Relaxed surfaces of Sr2Rh5B4 (Fmmm)

Miller indices refer to the conventional cell with roughly a = 5.5 Å, b = 10.1 Å, c = 11.3 Å. A slab's termination, or an adsorbate's site, needn't be the most stable one. Unless it was free, the lattice is the bulk crystal's, which may come from another functional.

A (010) slab (24 B, 30 Rh and 12 Sr atoms), relaxed in r2SCAN:
66
Lattice="6.2732 0 0 1.3814 9.9408 0 0 0 30.4934" pbc="T T F"
Sr 4.088 2.072 7.861
Sr 3.567 7.867 7.861
Rh 1.381 9.939 7.891
B 1.284 0.629 9.298
B 6.37 9.312 9.299
B 2.549 4.34 9.607
B 5.105 5.601 9.604
Rh 3.136 0.001 10.094
Rh 1.918 2.468 10.132
Rh 5.736 7.473 10.134
Rh 4.453 3.752 10.229
Rh 0.69 4.971 10.182
Rh 3.202 6.189 10.231
Rh 5.682 1.272 10.291
Rh 1.973 8.669 10.292
B 3.718 1.805 11.048
B 3.936 8.138 11.047
B 6.381 3.118 11.082
B 1.273 6.822 11.082
Sr 1.463 0.718 12.726
Rh 5.04 2.47 12.743
Sr 2.365 4.249 12.736
Sr 5.29 5.69 12.736
Rh 2.613 7.471 12.742
Sr 6.19 9.225 12.726
B 3.747 1.85 14.397
B 6.34 3.123 14.386
B 1.317 6.818 14.386
B 3.904 8.09 14.397
Rh 3.133 0 15.249
Rh 4.439 3.728 15.247
Rh 0.694 4.971 15.243
Rh 3.217 6.214 15.242
Rh 5.744 7.456 15.244
Rh 1.993 8.698 15.247
Rh 5.661 1.241 15.251
Rh 1.91 2.485 15.25
B 1.287 0.638 16.107
B 2.537 4.333 16.107
B 5.13 5.606 16.097
B 6.355 9.306 16.096
Sr 3.587 1.765 17.757
Sr 6.512 3.207 17.758
Rh 3.838 4.986 17.751
Sr 1.142 6.738 17.768
Sr 4.069 8.171 17.767
Rh 7.646 9.925 17.752
B 1.331 0.633 19.412
B 2.496 4.338 19.411
B 5.16 5.651 19.445
B 6.322 9.259 19.446
Rh 3.196 6.183 20.203
Rh 2.013 8.728 20.201
Rh 5.675 1.267 20.263
Rh 1.914 2.485 20.312
Rh 4.425 3.704 20.264
Rh 6.96 4.988 20.361
Rh 5.741 7.455 20.399
Rh 4.523 9.923 20.359
B 3.773 1.854 20.889
B 6.328 3.116 20.887
B 1.321 6.827 21.195
B 3.889 8.085 21.195
Sr 4.79 5.384 22.633
Rh 2.604 7.457 22.603
Sr 6.692 9.529 22.632

A (010) slab (12 B, 15 Rh and 6 Sr atoms), relaxed in r2SCAN with the first 11 atoms held:
33
Lattice="5.5396 0 0 2.7698 5.6286 0 0 0 28.8338" pbc="T T F"
Rh 2.77 0 12.731
Sr 5.54 1.619 12.731
Sr 2.77 4.01 12.731
B 2.77 1.443 14.391
B 5.54 4.186 14.391
Rh 1.385 0 15.247
Rh 4.155 0 15.247
Rh 1.385 2.814 15.247
Rh 4.155 2.814 15.247
B 5.54 1.443 16.103
B 2.77 4.186 16.103
Sr 2.77 1.637 7.652
Sr 5.54 3.991 7.652
Rh 0 0 7.837
B 5.54 1.423 9.315
B 2.77 4.205 9.315
Rh 1.385 2.814 10.154
Rh 4.155 2.814 10.154
Rh 1.394 0 10.262
Rh 4.146 0 10.262
B 2.77 1.459 11.047
B 5.54 4.17 11.047
Rh 0 0 17.762
Sr 2.77 1.621 17.765
Sr 5.54 4.007 17.765
B 5.54 1.493 19.415
B 2.77 4.136 19.415
Rh 1.38 0 20.255
Rh 4.16 0 20.255
Rh 1.385 2.814 20.298
Rh 4.155 2.814 20.298
B 2.77 1.399 20.839
B 5.54 4.229 20.839

A (021) slab (20 B, 25 Rh and 10 Sr atoms), relaxed in r2SCAN with the first 21 atoms held:
55
Lattice="5.5396 0 0 2.7698 12.3303 0 0 0 26.4155" pbc="T T F"
B 2.77 11.69 11.44
Rh 1.385 1.026 11.633
Rh 4.155 1.026 11.633
Rh 5.54 7.192 11.633
B 2.77 2.693 11.826
Sr 2.77 5.714 12.293
B 5.54 9.186 12.559
Rh 4.155 10.787 12.781
Rh 6.925 10.787 12.781
B 2.77 0.059 13.003
Sr 5.54 3.531 13.269
B 5.54 6.552 13.736
Rh 2.77 2.053 13.929
Rh 4.155 8.218 13.929
Rh 6.925 8.218 13.929
B 2.77 9.884 14.122
Sr 5.54 0.575 14.59
B 2.77 4.047 14.856
Rh 1.385 5.649 15.078
Rh 4.155 5.649 15.078
B 2.77 7.25 15.299
Sr 5.54 6.419 6.784
Rh 4.155 8.734 8.189
Rh 6.924 8.734 8.189
B 2.77 7.296 8.266
B 2.77 10.301 8.481
Sr 2.77 1.576 8.629
B 2.77 4.621 9.374
Rh 1.381 6.128 9.367
Rh 4.159 6.128 9.367
Rh 2.77 12.083 9.464
B 5.54 7.972 9.564
Sr 5.54 10.84 10.026
B 5.54 1.903 10.195
Rh 1.359 3.54 10.424
Rh 4.18 3.54 10.424
B 5.54 5.156 10.735
Sr 2.77 8.67 10.96
Sr 5.54 10.647 15.554
B 2.77 1.41 16.077
Rh 1.39 3.069 16.123
Rh 4.15 3.069 16.123
Rh 2.77 9.079 16.192
B 5.54 4.697 16.302
Sr 5.54 7.502 17.329
B 2.77 11.482 17.33
Rh 1.393 0.682 17.508
Rh 4.146 0.682 17.508
B 5.54 2.279 17.651
Rh 4.168 10.36 18.237
Rh 6.911 10.36 18.237
Rh 5.54 4.206 18.253
B 2.77 8.971 18.29
B 5.54 11.917 18.59
Sr 2.77 3.186 18.91

A (133) slab (40 B, 50 Rh and 20 Sr atoms), relaxed in r2SCAN:
110
Lattice="9.7138 0 0 4.5022 14.1708 0 0 0 26.7961" pbc="T T F"
Rh 6.79 13.154 7.869
Rh 7.291 3.046 8.346
Rh 4.67 10.094 8.304
Sr 4.751 5.193 8.441
Sr 11.875 12.368 8.413
B 5.26 12.053 8.5
B 7.912 4.992 8.705
B 11.083 5.258 8.718
B 8.428 12.378 8.674
Sr 2.328 2.173 8.763
Sr 9.411 9.217 8.779
Rh 4.793 0.062 8.979
Rh 11.939 7.034 8.995
Rh 4.488 14.107 9.05
B 8.869 1.957 9.081
Rh 7.06 6.834 9.106
B 6.24 9.016 9.116
B 3.081 9.216 9.216
B 5.696 2.158 9.256
Rh 9.644 3.976 9.344
Rh 7.017 10.965 9.39
Rh 7.212 0.86 10.01
Rh 4.596 7.948 10.005
Rh 9.392 11.901 10.506
Rh 2.265 4.813 10.564
B 10.094 13.882 10.837
B 2.977 6.807 10.882
B 6.236 6.772 10.919
B 13.362 13.89 10.886
Sr 9.485 6.658 10.979
Rh 11.8 8.88 11.046
Sr 6.895 13.764 10.979
Rh 4.715 1.798 11.106
Rh 9.58 1.774 11.142
Rh 7.016 8.803 11.121
Sr 4.504 10.999 11.21
B 3.904 3.741 11.339
Sr 7.103 3.915 11.267
B 11.019 10.839 11.314
B 10.344 3.758 11.379
B 7.74 10.837 11.357
Rh 4.602 5.702 11.701
Rh 11.733 12.786 11.668
Rh 9.369 9.689 12.214
Rh 2.25 2.609 12.26
Rh 4.384 13.682 12.84
Rh 6.984 6.593 12.87
B 10.988 8.571 13.128
Sr 7.094 1.343 13.249
B 0.626 1.493 13.172
B 3.874 1.472 13.155
Sr 4.501 8.438 13.214
B 7.74 8.58 13.157
Rh 4.615 3.489 13.418
Rh 9.47 3.478 13.421
Rh 6.879 10.579 13.376
Rh 11.734 10.568 13.379
Sr 9.255 12.713 13.547
B 8.609 5.476 13.639
Sr 2.134 5.618 13.583
B 6.009 12.563 13.624
B 12.475 12.584 13.642
B 5.361 5.485 13.668
Rh 9.365 7.464 13.926
Rh 2.251 0.375 13.956
Rh 4.385 11.447 14.537
Rh 6.98 4.368 14.582
Rh 4.616 1.271 15.128
Rh 11.747 8.355 15.095
B 8.609 3.22 15.439
B 6.005 10.299 15.418
B 5.33 3.218 15.483
Sr 9.246 10.142 15.529
B 12.445 10.315 15.457
Sr 2.131 3.057 15.586
Rh 4.549 5.177 15.75
Rh 9.333 5.253 15.676
Rh 6.769 12.282 15.655
Rh 11.634 12.258 15.69
Sr 9.454 0.293 15.817
Sr 6.864 7.398 15.817
B 2.987 0.167 15.91
B 3.658 7.25 15.914
B 10.113 7.284 15.877
B 6.255 0.175 15.959
Rh 4.37 9.243 16.232
Rh 6.957 2.155 16.29
Rh 2.039 6.109 16.791
Rh 9.137 13.197 16.786
Rh 9.332 3.091 17.406
Rh 6.705 10.08 17.452
B 10.653 11.898 17.541
B 3.554 4.84 17.58
B 10.109 5.04 17.68
Rh 9.289 7.222 17.691
B 7.48 12.1 17.715
Rh 6.65 14.12 17.746
Rh 4.41 7.022 17.801
Rh 11.556 13.995 17.817
Sr 6.938 4.839 18.018
Sr 4.308 11.884 18.033
B 7.921 1.679 18.122
B 5.266 8.798 18.078
B 8.437 9.065 18.091
B 1.375 2.003 18.296
Sr 4.474 1.689 18.383
Sr 11.598 8.863 18.355
Rh 1.965 3.962 18.492
Rh 9.058 11.011 18.45
Rh 9.559 0.902 18.927
